Relaxed surfaces of ThIr3 (Pm-3m)

Miller indices refer to the conventional cell with roughly a = 4.2 Å. A slab's termination, or an adsorbate's site, needn't be the most stable one. Unless it was free, the lattice is the bulk crystal's, which may come from another functional.

A (221) slab (24 Ir and 8 Th atoms), relaxed in r2SCAN:
32
Lattice="5.8442 0 0 2.9221 8.7662 0 0 0 26.6398" pbc="T T F"
Th 5.756 7.955 8.286
Ir 2.833 8.042 8.609
Ir 4.153 5.788 8.887
Ir 7.358 5.788 8.886
Ir 5.753 1.855 9.212
Th 2.832 3.1 9.759
Ir 5.755 4.122 9.868
Ir 1.499 0.426 10.545
Ir 4.165 0.426 10.545
Ir 5.754 6.791 11.216
Th 2.832 6.772 11.302
Ir 4.262 4.388 12.033
Ir 7.247 4.387 12.033
Ir 2.832 1.934 12.474
Th 5.754 1.936 12.521
Ir 4.293 8.279 13.32
Ir 7.215 8.279 13.32
Th 5.754 5.856 14.119
Ir 2.832 5.858 14.166
Ir 1.403 3.405 14.607
Ir 4.262 3.405 14.607
Th 2.832 1.02 15.338
Ir 5.754 1.001 15.423
Ir 4.165 7.367 16.094
Ir 7.343 7.367 16.095
Ir 5.755 3.67 16.772
Th 2.832 4.693 16.881
Ir 5.753 5.938 17.428
Ir 1.514 2.005 17.754
Ir 4.153 2.004 17.752
Ir 5.755 8.516 18.031
Th 8.678 8.603 18.353

A (221) slab (24 Ir and 8 Th atoms), relaxed in r2SCAN with the first 12 atoms held:
32
Lattice="5.8442 0 0 2.9221 8.7662 0 0 0 25.9511" pbc="T T F"
Th 2.922 6.818 11.254
Ir 5.844 6.818 11.254
Ir 1.461 4.383 11.942
Ir 4.383 4.383 11.942
Ir 2.922 1.948 12.631
Th 5.844 1.948 12.631
Ir 4.383 8.279 13.32
Ir 7.305 8.279 13.32
Ir 2.922 5.844 14.009
Th 5.844 5.844 14.009
Ir 1.461 3.409 14.697
Ir 4.383 3.409 14.697
Ir 1.343 1.272 8.131
Ir 4.501 1.271 8.131
Th 5.844 7.704 8.262
Ir 2.923 7.715 8.646
Ir 4.446 5.444 9.283
Ir 7.243 5.444 9.282
Th 2.922 2.994 9.763
Ir 5.844 3.03 9.804
Ir 1.554 0.444 10.599
Ir 4.29 0.444 10.599
Th 2.922 0.943 15.325
Ir 5.844 0.88 15.368
Ir 4.382 7.24 16.164
Ir 7.306 7.24 16.164
Ir 5.844 4.766 16.677
Th 2.922 4.856 16.872
Ir 1.43 2.388 17.305
Ir 4.413 2.389 17.305
Ir 2.921 0.107 17.929
Th 5.843 0.057 18.124

A (111) slab (21 Ir and 7 Th atoms), relaxed in r2SCAN:
28
Lattice="5.8442 0 0 2.9221 5.0612 0 0 0 29.9352" pbc="T T F"
Th 0 0 7.632
Ir 2.922 0.007 7.966
Ir 1.467 2.527 7.966
Ir 4.377 2.527 7.966
Ir 1.406 0.812 10.166
Ir 4.438 0.812 10.166
Ir 2.922 3.437 10.166
Th 5.844 3.374 10.251
Th 2.922 1.687 12.571
Ir 5.844 1.683 12.589
Ir 4.38 4.22 12.589
Ir 7.309 4.22 12.589
Th 0 0 14.968
Ir 2.922 0 14.968
Ir 1.461 2.531 14.968
Ir 4.383 2.531 14.968
Ir 1.458 0.842 17.346
Ir 4.387 0.842 17.346
Ir 2.922 3.378 17.346
Th 5.844 3.374 17.365
Th 2.922 1.687 19.684
Ir 5.844 1.624 19.769
Ir 4.329 4.249 19.769
Ir 7.36 4.249 19.769
Ir 4.39 2.534 21.969
Ir 7.299 2.534 21.969
Ir 5.844 5.054 21.969
Th 0 0 22.303

A (211) slab (42 Ir and 14 Th atoms), relaxed in r2SCAN with the first 20 atoms held:
56
Lattice="7.1576 0 0 0 11.6883 0 0 0 27.4294" pbc="T T F"
Ir 4.772 1.461 12.028
Ir 4.772 4.383 12.028
Ir 4.772 7.305 12.028
Ir 4.772 10.227 12.028
Ir 0 0 12.871
Th 0 2.922 12.871
Ir 0 5.844 12.871
Th 0 8.766 12.871
Ir 2.386 1.461 13.715
Ir 2.386 4.383 13.715
Ir 2.386 7.305 13.715
Ir 2.386 10.227 13.715
Th 4.772 0 14.558
Ir 4.772 2.922 14.558
Th 4.772 5.844 14.558
Ir 4.772 8.766 14.558
Ir 0 1.461 15.402
Ir 0 4.383 15.402
Ir 0 7.305 15.402
Ir 0 10.227 15.402
Th 0.153 -0.001 7.985
Ir 3.063 5.84 8.367
Ir 2.516 1.337 8.725
Ir 1.824 7.915 8.747
Ir 2.509 10.351 8.723
Ir 1.826 3.772 8.767
Th 4.785 2.957 9.394
Th 4.782 8.734 9.397
Ir 4.81 0.003 9.493
Ir 5.08 5.846 9.765
Ir 0.012 1.525 10.28
Ir 7.143 4.384 10.345
Ir 7.145 7.312 10.334
Ir 0.008 10.165 10.278
Th 2.378 0 11.242
Ir 2.428 2.908 11.237
Th 2.378 5.848 11.158
Ir 2.425 8.782 11.219
Ir 2.343 5.858 16.193
Th 2.394 8.767 16.188
Ir 2.347 11.672 16.21
Th 2.394 2.918 16.271
Ir 4.784 1.455 17.096
Ir 4.786 4.382 17.085
Ir 4.76 7.241 17.149
Ir 4.764 10.289 17.151
Ir 6.849 2.92 17.665
Ir 7.119 8.763 17.936
Th 7.147 0.032 18.032
Th 7.144 5.809 18.035
Ir 2.948 0.851 18.683
Ir 2.945 4.994 18.663
Ir 2.256 7.43 18.704
Ir 2.262 10.104 18.708
Ir 1.709 2.925 19.063
Th 4.619 8.767 19.445

A (210) slab (42 Ir and 14 Th atoms), relaxed in r2SCAN:
56
Lattice="8.2649 0 0 0 9.2404 0 0 0 28.5566" pbc="T T F"
Ir 8.191 3.057 8.049
Th 4.061 5.364 8.73
Th 8.193 5.758 8.65
Ir 1.655 1.204 8.752
Ir 6.467 1.204 8.751
Ir 2.87 8.274 9.237
Ir 5.253 8.274 9.238
Ir 1.916 3.739 9.669
Ir 6.205 3.739 9.671
Ir 8.192 8.406 9.729
Th 4.06 1.776 10.315
Ir 1.945 6.35 10.573
Ir 6.177 6.35 10.573
Th 8.192 1.897 10.83
Ir 4.06 4.571 11.403
Ir 8.193 4.702 11.504
Ir 1.946 0.003 11.58
Ir 6.173 0.003 11.582
Th 4.06 7.406 12.293
Ir 2.097 2.77 12.461
Ir 6.023 2.77 12.461
Th 8.193 7.364 12.522
Ir 4.059 0.936 13.237
Ir 2.018 5.522 13.34
Ir 6.101 5.522 13.34
Ir 8.192 0.883 13.508
Th 8.192 3.691 14.246
Th 4.06 3.701 14.311
Ir 1.994 8.316 14.278
Ir 6.126 8.316 14.279
Ir 4.06 6.51 15.048
Ir 1.969 1.87 15.217
Ir 6.151 1.87 15.217
Ir 8.192 6.456 15.319
Th 4.06 0.028 16.034
Ir 1.891 4.622 16.095
Ir 6.229 4.622 16.096
Th 8.193 9.227 16.264
Ir 2.041 7.389 16.975
Ir 6.078 7.39 16.977
Ir 4.06 2.69 17.053
Ir 8.193 2.821 17.154
Th 4.06 5.495 17.726
Ir 2.045 1.042 17.984
Ir 6.077 1.042 17.983
Th 8.193 5.616 18.242
Ir 4.059 8.226 18.827
Ir 2.073 3.653 18.886
Ir 6.048 3.653 18.887
Ir 1.12 8.358 19.319
Ir 7.002 8.358 19.32
Th 8.193 2.029 19.827
Ir 2.334 6.189 19.805
Ir 5.787 6.188 19.804
Th 4.061 1.634 19.906
Ir 4.059 4.335 20.508

A (111) slab (9 Ir and 3 Th atoms), relaxed in RPBE:
12
Lattice="5.9001 0 0 2.95 5.1096 0 0 0 20.4374" pbc="T T F"
Th 0 0 7.672
Ir 2.95 0.033 7.955
Ir 1.504 2.538 7.955
Ir 4.396 2.538 7.955
Ir 1.475 0.852 10.219
Ir 4.425 0.852 10.219
Ir 2.95 3.406 10.219
Th 5.9 3.406 10.219
Ir 5.9 1.67 12.482
Ir 4.396 4.275 12.482
Ir 7.404 4.275 12.482
Th 2.95 1.703 12.766

A (111) slab with CO added as an adsorbate (1 C, 9 Ir, 1 O and 3 Th atoms), relaxed in RPBE with the first 8 atoms held:
14
Lattice="5.9001 0 0 2.95 5.1096 0 0 0 20.4374" pbc="T T F"
Th 0 0 6.422
Ir 2.95 0.033 6.705
Ir 1.504 2.538 6.705
Ir 4.396 2.538 6.705
Ir 1.475 0.852 8.969
Ir 4.425 0.852 8.969
Ir 2.95 3.406 8.969
Th 5.9 3.406 8.969
Ir 5.93 1.681 11.23
Ir 7.409 4.243 11.23
Ir 4.346 4.306 11.444
Th 2.96 1.698 11.478
C 4.601 4.161 13.273
O 4.743 4.087 14.435

A (111) slab with CO added as an adsorbate (1 C, 9 Ir, 1 O and 3 Th atoms), relaxed in RPBE with the first 8 atoms held:
14
Lattice="5.9001 0 0 2.95 5.1096 0 0 0 20.4374" pbc="T T F"
Th 0 0 6.422
Ir 2.95 0.033 6.705
Ir 1.504 2.538 6.705
Ir 4.396 2.538 6.705
Ir 1.475 0.852 8.969
Ir 4.425 0.852 8.969
Ir 2.95 3.406 8.969
Th 5.9 3.406 8.969
Ir 5.9 1.645 11.323
Ir 4.389 4.278 11.323
Ir 7.411 4.278 11.323
Th 2.95 1.702 11.516
C 5.9 3.4 12.56
O 5.9 3.389 13.784
